Relaxed structures: amorphous B0.5Hf0.5O1.27N0.32 on GaN

The learned potential PET-MAD made the insulator by melting and quenching. DFT then relaxed each cell, the stacks only partly.

A cell of the glass alone (B22Hf22N14O56), relaxed in r2SCAN:
114
Lattice="11.2367 0.2592 0.2285 0.2592 11.2677 -0.2664 0.2285 -0.2664 11.4704" pbc="T T T"
Hf 9.252 8.173 0.034
O 1.213 2.484 0.063
O 1.356 7.544 0.077
Hf 0.821 9.628 0.139
N 5.577 4.587 0.54
B 6.382 3.453 0.579
O 4.447 7.387 0.602
O 6.205 8.933 0.749
O 7.53 11.211 0.707
O 9.912 2.66 0.919
O 2.785 4.678 0.979
O 9.958 9.872 1.148
Hf 9.276 0.548 1.216
B 5.58 7.817 1.22
Hf 1.159 6.062 1.343
O 6.918 2.902 1.7
O 4.078 10.077 1.766
Hf 0.193 2.637 1.887
Hf 4.354 5.631 1.929
N 1.61 10.402 1.965
O 8.758 7.486 2.054
Hf 6.079 10.602 2.069
O 5.977 7.067 2.317
O 11.185 4.879 2.38
O 11.094 7.582 2.519
B 2.879 9.974 2.484
B 7.002 1.891 2.616
O 2.653 6.697 2.575
B 0.536 10.937 2.768
N 10.67 1.03 2.89
O 8.289 1.422 2.947
B 9.85 7.229 2.917
O 5.929 1.196 3.044
O 6.908 9.451 3.378
Hf 7.447 7.57 3.722
B 9.563 1.681 3.767
O 4.782 5.128 3.769
O 2.966 9.439 3.79
O 9.811 3.075 3.857
O 1.145 3.24 3.92
N 9.458 6.723 4.226
O 11.422 10.574 4.204
Hf 2.405 7.402 4.446
Hf 10.692 4.819 4.537
O 1.915 1.109 4.594
O 0.801 6.163 4.747
B 5.074 6.044 4.77
B 10.165 10.821 4.8
B 1.659 2.408 4.881
O 9.363 0.856 5.051
N 6.442 6.224 5.207
O 4.037 6.802 5.261
N 9.476 9.671 5.263
Hf 2.168 10.673 5.417
Hf 10.643 7.964 5.695
O 7.522 8.299 5.809
N 1.317 8.551 5.801
B 8.131 9.637 5.798
O 1.882 2.931 6.181
O 7.534 2.988 6.176
O 7.453 10.73 6.16
B 7.2 6.939 6.263
O 10.522 4.313 6.428
O 0.287 -0.123 6.71
Hf 8.023 1.266 6.832
N 3.328 0.355 6.918
O 4.921 3.086 6.948
Hf 6.422 4.478 6.991
O 3.131 9.38 7.036
B 1.904 8.662 7.113
N 7.713 6.215 7.342
O 9.979 7.826 7.466
Hf 3.332 2.278 7.554
B 3.669 10.578 7.566
Hf 0.464 3.614 7.741
B 11.067 1.074 7.795
O 4.902 5.606 7.831
O 9.694 1.33 7.858
O 1.379 8.317 8.258
N 0.656 1.608 8.432
O 11.404 5.845 8.494
Hf 9.285 6.453 8.596
O 7.028 1.538 8.739
O 2.326 3.739 8.709
O 4.183 10.624 8.848
O 7.108 3.934 8.857
B 4.118 5.667 8.883
O 7.612 10.108 9.014
O 3.032 6.39 9.174
B 7.217 8.877 9.325
B 7.003 2.747 9.411
Hf 1.136 6.875 9.548
N 5.909 8.26 9.496
O 3.789 1.727 9.694
N 8.127 7.79 9.825
O 10.574 3.841 9.907
B 6.747 7.179 9.916
B 4.244 0.432 9.982
O 4.493 4.769 10.029
O 6.565 5.961 10.441
O 10.98 8.617 10.434
Hf 7.096 0.325 10.532
Hf 10.875 1.796 10.486
B 10.9 4.979 10.645
O 9.079 0.812 10.693
Hf 2.736 3.434 10.654
O 2.746 9.403 10.655
O 6.891 2.499 10.816
B 5.632 5.019 10.766
N 10.084 6.109 10.814
Hf 4.629 9.242 10.844
O 1.023 4.797 10.858
N 5.075 -0.023 11.057
O 11.362 0.137 11.525

A cell of the glass alone (B22Hf22N14O56), relaxed in r2SCAN:
114
Lattice="11.3127 -0.1264 -0.0851 -0.1264 11.3509 0.0299 -0.0851 0.0299 11.6766" pbc="T T T"
O 9.623 4.445 0.05
O 3.958 1.481 0.066
N 2.685 8.363 0.112
O 10.833 8.702 0.069
B 6.666 10.226 0.341
N 1.625 3.033 0.402
O 7.67 5.402 0.826
B 8.58 4.37 0.949
Hf 0.226 4.413 1.02
N 5.678 6.482 1.118
B 3.327 9.074 1.145
O 8.635 0.669 1.172
N 0.92 6.322 1.447
O 3.131 10.297 1.641
B 6.569 5.498 1.657
N 6.479 10.724 1.687
Hf 3.022 2.294 1.767
O 4.475 8.511 1.832
O 8.505 3.417 1.872
B 7.539 0.441 1.996
O 3.965 3.9 2.117
B 4.969 7.22 2.054
B 1.29 6.63 2.722
O 6.463 4.736 2.769
Hf 4.815 10.399 2.844
O 11.078 4.064 2.864
O 4.181 0.976 3.065
O 7.277 1.227 3.077
O 1.874 2.392 3.398
O 4.818 6.819 3.382
Hf 7.602 3.079 3.663
O 7.814 7.401 3.66
Hf 4.519 4.765 3.793
N 1.713 6.872 3.935
B 10.643 3.842 4.116
B 3.648 0.708 4.313
O 9.564 3.032 4.438
B 2.557 2.897 4.471
O 5.632 3.204 4.531
O 5.601 9.462 4.455
B 8.627 7.327 4.737
O 3.498 10.738 4.683
N 2.786 4.251 4.774
Hf 6.157 7.598 4.839
O 9.918 7.083 4.991
N 3.304 1.779 5.208
O 7.897 4.767 5.203
O 11.13 4.411 5.303
Hf 1.506 5.74 5.529
O 5.695 5.653 5.538
O 7.638 2.157 5.826
O 5.89 0.377 5.956
B 6.759 4.916 5.955
O 7.888 7.565 5.983
Hf 5.307 2.306 6.291
Hf 4.578 10.129 6.388
B 2.668 1.35 6.451
Hf 9.153 3.72 6.507
O 5.063 8.107 6.515
O 9.209 11.092 6.633
O 1.521 2.063 6.723
O 0.593 7.063 6.893
Hf 9.746 7.327 7.035
O 10.817 9.33 7.015
Hf 7.63 0.599 7.115
O 6.777 4.162 7.114
O 3.116 5.914 7.059
B 10.4 10.647 7.103
N 3.385 0.416 7.227
O 4.102 3.621 7.233
B 0.453 1.72 7.461
B 3.931 4.913 7.563
O 6.572 10.041 7.643
O 3.05 9.006 7.667
N 0.131 0.358 7.825
O 10.935 2.646 7.76
N 9.385 5.367 7.786
O 8.724 2.257 8.12
O 6.126 1.779 8.222
Hf 4.284 7.432 8.238
Hf 1.085 8.491 8.192
B 7.118 8.894 8.221
O 8.475 8.673 8.286
O 4.787 5.422 8.556
B 3.219 0.338 8.654
B 9.952 2.309 8.742
O 6.277 7.972 8.828
B 0.788 11.307 8.991
Hf 6.187 3.856 9.077
O 1.911 4.133 9.228
N 10.764 7.492 9.218
N 2.014 0.826 9.375
O 4.171 11.242 9.399
O 0.558 10.055 9.518
O 2.322 7.422 9.64
Hf 9.479 5.779 9.806
O 4.488 3.079 9.911
B 1.076 4.833 9.877
O 7.234 5.337 9.889
O 10.149 2.22 10.048
O 9.02 10.965 9.953
Hf 9.689 9.055 10.108
Hf 5.36 1.217 10.363
Hf 2.548 2.505 10.405
O 4.514 7.546 10.378
O 7.069 2.48 10.512
N 0.218 5.467 10.643
O 8.577 7.393 10.687
B 3.22 7.806 10.682
Hf 6.572 7.123 10.931
Hf 8.574 1.161 10.962
O 6.629 11.279 11.038
Hf 0.733 7.532 11.391
O 6.704 8.992 11.617

A cell of the glass alone (B22Hf22N14O56), relaxed in r2SCAN:
114
Lattice="11.0324 -0.2301 -0.1003 -0.2301 11.4795 -0.1623 -0.1003 -0.1623 11.6879" pbc="T T T"
Hf 0.113 10.172 -0.055
Hf 9.442 1.844 0.267
B 3.86 3.442 0.349
O 3.029 7.759 0.263
O 6.725 9.536 0.253
O 3.829 10.414 0.634
O 10.507 3.331 0.809
B 10.89 4.67 0.798
O 6.197 5.253 0.767
O 9.575 7.522 0.814
Hf 4.45 6.265 0.885
O 7.572 2.489 1.137
O 5.418 8.039 1.344
B 2.813 10.988 1.275
O 9.713 9.838 1.365
O 3.227 3.101 1.501
B 6.439 8.936 1.456
O 1.595 10.241 1.503
O 2.98 0.802 1.822
B 9.742 8.422 1.764
O 0.338 5.413 2.079
O 8.77 0.858 2.177
B 7.731 1.8 2.331
B 3.41 2.005 2.335
O 7.062 9.328 2.608
O 3.821 5.849 2.699
N 10.028 8.408 3.169
Hf 8.964 10.515 3.163
B 0.087 5.411 3.409
Hf 0.946 9.733 3.353
O 7.057 2.028 3.461
N 3.91 2.12 3.682
N -0.215 11.303 3.797
B 4.356 5.594 3.895
O 4.444 8.844 3.927
N 9.824 5.502 4.003
O 5.498 4.814 4.051
B 3.178 9.185 4.221
N 2.691 10.542 4.192
O 2.113 8.268 4.348
N 1.042 5.37 4.531
Hf 5.592 2.813 4.561
Hf 6.265 9.033 4.607
O 7.143 7.057 4.651
Hf 9.131 7.306 4.708
O 8.384 9.58 4.878
B 0.05 0.695 5.096
B 10.841 5.594 5.056
O 3.948 6.16 5.106
Hf 3.136 0.839 5.17
O 1.231 1.402 5.348
O 6.152 10.896 5.317
Hf 2.042 6.544 5.918
N 10.114 0.497 6.035
N 5.074 1.425 6.147
Hf 5.923 6.061 6.062
N 10.829 6.584 6.097
B 5.467 -0.013 6.305
O 5.592 8.176 6.286
O 5.717 3.977 6.399
O 9.19 8.12 6.742
Hf 9.317 10.238 6.759
N 4.457 10.69 7.093
B 10.21 7.28 7.177
O 2.675 0.568 7.317
O 2.403 8.258 7.265
O 1.273 3.099 7.357
O 7.321 6.131 7.43
N 2.299 5.368 7.52
Hf 0.699 1.211 7.556
B 2.238 3.969 7.648
N 0.08 10.436 7.745
Hf 4.361 8.702 7.782
B 3.869 0.241 7.899
Hf 5.328 2.753 7.919
O 4.806 6.462 7.972
O 7.207 2.052 8.196
B 8.512 2.321 8.31
O 3.45 3.507 8.36
O 9.035 3.594 8.382
O 8.034 10.642 8.352
O 10.657 7.326 8.476
O 9.388 1.268 8.593
Hf 1.187 9.066 8.784
N 4.43 1.003 9.007
B 8.675 0.267 9.236
Hf 6.62 6.38 9.236
O 5.915 8.619 9.204
Hf 3.58 5.417 9.263
O 5.845 4.31 9.512
O 3.274 9.205 9.521
O 0.906 1.566 9.553
B 8.731 4.039 9.635
B 5.135 0.224 9.81
O 8.459 5.329 9.912
O 2.118 6.518 9.993
O 7.926 7.584 10.195
Hf 7.537 9.545 10.157
O 1.221 10.866 10.231
O 9.555 9.335 10.34
O 5.563 10.876 10.328
B 0.828 0.636 10.471
O 4.874 6.724 10.545
O 8.43 0.274 10.565
O 8.427 3.077 10.617
Hf 9.893 6.913 10.553
N 0.763 8.255 10.881
B 1.929 7.415 10.994
Hf 4.508 8.881 11.091
Hf 6.468 3.574 11.411
O 3.486 4.51 11.433
O 10.714 5.249 11.355
O -0.024 0.703 11.616
O 4.828 2.529 11.588

A cell of the glass alone (B22Hf22N14O56), relaxed in r2SCAN:
114
Lattice="11.9123 -0.0532 -0.4108 -0.0532 11.3652 -0.0468 -0.4108 -0.0468 11.1308" pbc="T T T"
N 11.647 6.896 -0.275
N 9.911 8.793 -0.191
B 7.845 3.313 -0.076
Hf 6.218 8.887 -0.082
O 4.36 1.247 0.031
O 5.415 6.641 0.28
Hf 3.051 2.78 0.392
Hf 0.908 5.11 0.413
O 2.67 6.36 0.381
O 5.928 10.855 0.36
O 11.041 4.072 0.704
O 1.807 9.465 0.731
Hf 3.701 10.878 0.829
O 4.373 8.987 0.986
O 2.096 0.861 1.149
O 7.258 2.959 1.15
Hf 5.81 4.659 1.171
Hf 9.969 2.116 1.28
Hf 5.987 1.3 1.426
O 9.503 0.218 1.462
B -0.091 7.163 1.54
O 7.263 8.521 1.482
B 0.775 0.686 1.63
Hf 10.221 9.772 1.604
O -0.033 1.767 1.657
B 10.874 4.994 1.725
Hf 3.839 7.214 1.725
B 0.759 9.535 1.725
O 2.193 3.949 1.813
O 4.785 2.961 1.866
N 0.235 10.786 2.037
N 0.08 5.957 2.34
N 0.071 8.407 2.262
O 9.713 5.03 2.398
O 7.016 5.914 2.497
O 4.572 0.179 2.596
N 4.643 5.545 2.817
O 7.071 0.641 3.018
O 9.203 2.563 3.133
O 2.669 7.808 3.156
O 9.245 8.954 3.245
Hf 7.274 7.852 3.336
Hf 3.186 4.297 3.6
B 6.001 5.56 3.599
O 5.256 8.839 3.572
O 6.541 4.256 4.01
Hf 8.692 4.559 4.013
Hf 5.678 10.759 4.037
Hf 0.771 7.113 4.101
B 8.827 9.829 4.229
Hf 8.401 1.275 4.481
O 1.974 5.51 4.46
O 8.631 6.619 4.536
O 7.467 9.656 4.493
O 6.053 6.638 4.589
O 10.974 7.021 4.586
N 9.532 10.918 4.727
Hf 3.425 8.546 4.917
O 4.128 3.273 4.999
B 9.807 6.952 5.249
O 1.559 8.506 5.33
O 4.014 10.495 5.313
O 10.144 4.511 5.391
N 6.458 0.914 5.542
O 8.124 2.978 5.549
B 10.491 0.132 5.691
O 10.318 1.526 5.68
Hf 5.935 3.148 5.793
O 4.096 7.453 6.348
O 6.507 4.978 6.461
O 11.292 10.918 6.512
N 9.71 7.267 6.631
B 5.883 0.468 6.698
Hf 5.927 6.92 6.699
B 3.775 11.029 6.657
Hf 9.989 3.184 6.76
O 2.477 11.081 7.018
O 6.558 8.745 7.234
N 4.933 0.024 7.491
B 10.782 7.417 7.598
O 7.749 10.742 7.745
O 6.005 2.922 7.793
O 0.186 7.362 7.772
O 11.562 3.207 7.924
B 8.939 7.054 7.873
O 7.763 6.433 8.079
Hf 0.894 11.027 8.132
B 1.448 7.389 8.231
B 7.151 9.514 8.173
O 2.031 8.68 8.3
O 9.009 1.363 8.358
O 8.744 3.648 8.432
Hf 6.804 4.574 8.445
O 5.199 5.883 8.494
B 8.662 0.026 8.628
O 2.131 6.333 8.684
N 9.972 7.5 8.802
O 0.989 1.428 8.967
B 8.752 2.464 9.174
B 0.599 2.757 9.198
B 3.011 8.975 9.22
O 4.092 8.277 9.542
N 7.313 9.127 9.572
O 9.152 10.758 9.638
Hf 3.736 6.035 9.824
O 0.178 10.042 9.816
O 2.559 10.114 9.983
B 8.633 9.509 10.05
B 10.249 7.683 10.225
N 1.139 3.502 10.31
N 8.454 2.42 10.563
O 6.846 4.401 10.553
B 1.22 9.809 10.556
O 3.989 4.231 10.78

A cell of the glass alone (B22Hf22N14O56), relaxed in r2SCAN:
114
Lattice="11.1015 0.2271 -0.2109 0.2271 11.2166 -0.0014 -0.2109 -0.0014 10.9413" pbc="T T T"
B 8.551 3.864 -0.063
O 8.684 10.281 0.154
B 5.269 11.061 0.252
B 9.498 11.35 0.263
O 1.478 8.302 0.476
N 2.013 5.919 0.566
O 8.01 7.688 0.798
O 6.171 0.415 1.001
O 0.473 2.304 1.038
O 4.068 11.235 0.96
B 1.467 7.085 1.141
Hf 7.226 9.532 1.248
Hf 6.332 2.512 1.332
N 8.39 3.367 1.3
O 9.086 0.965 1.41
Hf 2.411 1.251 1.403
Hf 1 4.222 1.411
O 5.154 6.744 1.449
O 2.872 3.285 1.605
O 6.302 4.656 1.569
B 9.133 2.277 1.894
B 5.261 5.49 1.901
O 10.398 5.531 1.9
Hf 8.222 5.621 2.079
O 1.08 0.261 2.45
B 10.666 6.757 2.519
N 0.83 7.128 2.463
O 8.564 9.921 2.863
O 5.098 2.66 3.019
O 4.456 5.226 3.031
O 3.024 8.023 2.956
N 6.012 9.156 3.136
N 9.645 2.34 3.229
O 9.549 7.213 3.16
O 7.034 1.48 3.283
B 1.719 7.902 3.308
O 1.102 3.562 3.379
Hf 4.8 7.337 3.421
N 7.031 6.646 3.574
O 2.8 1.621 3.698
Hf 3.185 3.683 3.687
Hf 0.672 1.561 3.848
B 5.189 10.003 3.757
Hf 8.672 0.393 3.923
B 5.856 1.884 3.853
O 8.537 4.463 3.958
Hf 8.119 8.36 4.145
B 9.455 3.445 4.178
O 1.265 8.478 4.432
O 4.341 10.628 4.428
O 10.82 11.353 4.6
O 2.438 5.285 4.792
O 5.507 1.539 5.103
O 10.288 3.339 5.279
Hf 7.274 5.655 5.4
O 7.776 10.307 5.377
O 4.54 7.314 5.478
O 9.784 8.669 5.53
Hf 3.367 0.817 5.814
O 1.247 1.372 5.807
O 8.573 1.42 5.777
O 3.47 2.991 5.772
B 1.527 5.225 5.773
Hf 0.386 9.405 5.804
O 0.312 5.79 5.941
O 7.628 7.567 6.039
O 5.51 5.294 6.192
B 4.687 6.372 6.434
O 2.532 10.324 6.43
Hf 10.528 1.569 6.497
Hf 6.754 0.729 6.558
O 8.537 4.917 6.669
B 3.071 3.72 6.829
O 1.88 4.394 6.923
Hf 10.373 4.97 7.121
N 4.855 0.206 7.246
Hf 8.515 9.104 7.151
O 10.269 10.714 7.152
B 2.562 9.312 7.311
O 1.357 8.67 7.496
N 4.031 6.393 7.806
O 10.593 3.074 7.877
O 3.978 3.912 7.902
O 2.84 1.577 7.974
N 6.707 2.269 8.005
O 3.756 8.839 7.95
O 7.427 10.581 8.029
O 0.662 0.685 8.448
B 3.789 5.17 8.525
B 3.54 7.533 8.528
O 7.038 8.164 8.633
Hf 5.584 9.954 8.666
Hf 4.779 2.038 8.786
N 9.866 6.118 8.797
B 1.877 1.255 8.852
B 7.639 2.622 8.881
O 9.653 8.794 8.884
Hf 11.106 10.248 8.981
O 4.744 0.324 9.805
N 8.547 2.891 9.809
O 3.265 5.076 9.762
Hf 8.398 7.355 9.807
N 2.873 7.46 9.789
O 1.929 9.784 9.789
Hf 10.763 2.285 9.855
B 9.771 5.266 9.904
N 10.07 0.396 10.24
O 1.866 1.652 10.161
O 10.785 4.401 10.317
B 2.093 8.561 10.346
B 2.653 6.146 10.397
O 5.302 2.788 10.532
N 8.477 5.293 10.701
O 5.504 9.614 10.806

A cell of the glass alone (B22Hf22N14O56), relaxed in r2SCAN:
114
Lattice="11.4329 -0.3261 0.0018 -0.3261 11.5014 0.1637 0.0018 0.1637 11.1001" pbc="T T T"
O 6.028 0.829 0.015
B 6.66 2.033 0.211
B 3.088 10.079 0.196
Hf 0.316 9.716 0.436
O 9.908 10.709 0.408
O 0.704 4.29 0.579
B 5.933 6.068 0.639
O 2.635 11.322 0.628
O 4.082 9.388 0.745
O 6.861 5.001 0.879
Hf 8.445 6.977 1.077
N 4.683 6.195 1.265
N 3.675 1.899 1.393
Hf 3.282 7.682 1.424
N 6.673 2.594 1.502
O 1.832 6.199 1.47
B 3.342 0.528 1.633
O 10.684 1.787 1.563
B 6.569 3.964 1.746
O 9.893 5.806 1.768
O 0.421 11.123 1.919
O 8.664 8.731 1.981
O 1.484 8.852 1.977
Hf 0.106 5.345 2.287
Hf 10.373 0.08 2.351
N 7.089 7.085 2.628
Hf 5.1 2.164 2.889
B 7.591 8.422 2.858
O 8.514 -0.017 2.952
O 5.89 4.215 2.955
N 3.033 11.342 3.095
O 5.703 0.365 3.299
Hf 5.354 6.207 3.326
O 3.78 7.607 3.381
Hf 1.285 10.187 3.492
O 10.947 3.682 3.739
N 7.106 9.349 3.856
B 4.238 11.218 3.93
O 0.71 6.292 4.003
B 7.631 10.661 4.002
O 10.77 10.25 4.088
O 10.886 1.278 4.242
B 10.984 2.585 4.579
O 3.77 5.318 4.583
O 4.384 2.282 4.845
Hf 2.444 6.864 4.798
O 1.782 8.816 4.983
O 9.498 6.576 5.136
O 6.139 7.11 5.066
N 4.358 10.593 5.25
O 7.687 11.01 5.401
Hf 10.742 5.176 5.636
Hf 6.057 9.048 5.611
O 6.26 4.605 5.698
O 1.323 11.237 5.687
O 11.136 2.995 5.921
Hf 4.431 3.924 5.928
Hf 7.737 6.198 5.943
Hf 10.625 11.052 5.931
B 8.203 0.661 5.992
O 8.768 4.273 6.005
O 4.035 8.018 6.207
O 7.191 1.505 6.254
O 1.587 5.91 6.381
Hf 2.83 9.816 6.406
O 9.445 0.853 6.543
B 1.88 0.544 6.695
Hf 5.198 0.737 6.823
N 7.727 8.154 6.945
B 8.923 8.813 6.946
N 10.039 9.488 6.96
Hf 7.288 3.576 7.21
N 3.147 0.3 7.329
O 5.811 10.321 7.285
N 0.754 1.082 7.351
O 5.368 2.742 7.376
O 3.207 4.519 7.396
B 2.138 5.308 7.496
O 10.74 5.503 7.559
B 4.064 7.851 7.636
Hf 10.647 2.124 7.748
O 7.321 5.559 7.918
O 5.122 7.261 8.215
N 2.981 8.59 8.195
O 8.719 2.865 8.48
B -0.08 5.421 8.722
O 1.541 5.529 8.728
B 5.951 10.417 8.695
N 5.555 0.137 8.858
O 11.269 3.624 8.927
Hf 6.984 7.452 8.931
Hf 2.155 0.525 9.285
O 6.6 9.435 9.336
O 10.245 1.049 9.576
B 2.638 8.587 9.567
B 8.398 3.068 9.84
O 0.004 11.032 9.807
O 11.114 5.939 9.885
B 5.263 0.916 9.985
O 4.049 1.708 10.008
O 8.924 7.07 9.951
O 7.075 2.812 10.122
B 10.652 -0.116 10.153
O 1.37 1.985 10.249
B 10.279 6.968 10.186
N 2.198 9.833 10.229
O 2.763 7.46 10.389
O 9.279 3.439 10.75
O 3.43 3.894 10.835
Hf 2.217 5.443 10.762
Hf 11.111 2.612 10.904
O 6.563 7.138 10.913
B 3.667 2.586 11.122
O 10.753 7.934 11.069
